Relaxed structures from a DFT study of BN adsorbed on Al/Ir-terminated IrAl(110)

They can include metastable forms and reference structures, such as a clean host or a free molecule. Learned potentials proposed many of the starting structures, and made any amorphous part.

A slab (Al32BIr32N), relaxed in rev-vdW-DF2 with the first 32 atoms held:
66
Lattice="10.4141 0 0 -3.4714 9.8185 0 0 0 20" pbc="T T F"
Ir 0.868 1.227 6
Al 3.471 1.227 6
Ir 6.075 1.227 6
Al 8.678 1.227 6
Al 0 3.682 6
Ir 2.603 3.682 6
Al 5.207 3.682 6
Ir 7.81 3.682 6
Ir -0.868 6.136 6
Al 1.736 6.136 6
Ir 4.339 6.136 6
Al 6.943 6.136 6
Al -1.736 8.591 6
Ir 0.868 8.591 6
Al 3.471 8.591 6
Ir 6.075 8.591 6
Al 0 0 8.126
Ir 2.603 0 8.126
Al 5.207 0 8.126
Ir 7.81 0 8.126
Ir -0.868 2.455 8.126
Al 1.736 2.455 8.126
Ir 4.339 2.455 8.126
Al 6.943 2.455 8.126
Al -1.736 4.909 8.126
Ir 0.868 4.909 8.126
Al 3.471 4.909 8.126
Ir 6.075 4.909 8.126
Ir -2.603 7.364 8.126
Al 0 7.364 8.126
Ir 2.603 7.364 8.126
Al 5.207 7.364 8.126
Ir 0.888 1.215 10.19
Ir 6.072 1.232 10.191
Al 8.671 1.236 10.244
Ir 2.609 3.672 10.191
Al 5.196 3.664 10.248
Ir -0.894 6.144 10.225
Al 1.733 6.147 10.241
Ir 4.322 6.141 10.195
Ir 0.856 8.59 10.201
Ir 6.096 8.598 10.226
Al 3.478 1.224 10.272
Al 0.01 3.67 10.265
Ir 7.791 3.698 10.253
Al 6.932 6.15 10.265
Al -1.734 8.588 10.294
Al 3.47 8.608 10.294
Ir 0.923 4.938 12.248
Ir 5.88 5.025 12.249
Ir 2.61 0.003 12.289
Ir 7.801 0.117 12.292
Ir -0.825 2.362 12.25
Ir 4.371 2.452 12.276
Ir 2.542 7.375 12.278
Ir 7.685 7.292 12.405
Al 5.225 0.02 12.524
Al 1.756 2.47 12.511
Al -1.54 4.788 12.458
Al 3.422 4.917 12.545
Al -0.067 7.351 12.532
Al 5.084 7.494 12.515
Al -3.455 9.778 12.574
Al 7.002 2.662 12.789
B 7.354 5.77 13.732
N 7.389 4.401 13.817

A slab (Al32BIr32N), relaxed in rev-vdW-DF2 with the first 32 atoms held:
66
Lattice="10.4141 0 0 -3.4714 9.8185 0 0 0 20" pbc="T T F"
Ir 0.868 1.227 6
Al 3.471 1.227 6
Ir 6.075 1.227 6
Al 8.678 1.227 6
Al 0 3.682 6
Ir 2.603 3.682 6
Al 5.207 3.682 6
Ir 7.81 3.682 6
Ir -0.868 6.136 6
Al 1.736 6.136 6
Ir 4.339 6.136 6
Al 6.943 6.136 6
Al -1.736 8.591 6
Ir 0.868 8.591 6
Al 3.471 8.591 6
Ir 6.075 8.591 6
Al 0 0 8.126
Ir 2.603 0 8.126
Al 5.207 0 8.126
Ir 7.81 0 8.126
Ir -0.868 2.455 8.126
Al 1.736 2.455 8.126
Ir 4.339 2.455 8.126
Al 6.943 2.455 8.126
Al -1.736 4.909 8.126
Ir 0.868 4.909 8.126
Al 3.471 4.909 8.126
Ir 6.075 4.909 8.126
Ir -2.603 7.364 8.126
Al 0 7.364 8.126
Ir 2.603 7.364 8.126
Al 5.207 7.364 8.126
Ir 0.865 1.229 10.233
Ir 6.081 1.222 10.202
Ir 2.608 3.678 10.194
Ir 7.835 3.665 10.204
Ir -0.861 6.132 10.202
Ir 4.342 6.135 10.197
Ir 0.851 8.603 10.222
Ir 6.08 8.588 10.194
Al 3.478 1.219 10.283
Al 8.678 1.227 10.293
Al 0 3.682 10.293
Al 5.224 3.687 10.255
Al 1.741 6.144 10.266
Al 6.943 6.119 10.255
Al -1.725 8.587 10.283
Al 3.466 8.584 10.266
Ir 4.388 2.48 12.258
Ir 0.902 4.931 12.276
Ir 6.081 4.905 12.272
Ir 7.802 7.309 12.258
Ir 2.618 7.354 12.279
Ir -0.792 9.765 12.324
Ir 4.331 9.779 12.276
Al 1.849 2.522 12.428
Ir 9.467 2.511 12.368
Al 6.917 9.688 12.429
Al 6.934 2.452 12.547
Al -1.737 4.919 12.547
Al 0.018 7.345 12.521
Al 1.76 9.808 12.521
Al 3.504 4.932 12.556
Al 5.197 7.325 12.556
N 1.348 0.888 13.706
B 0.259 1.658 13.735
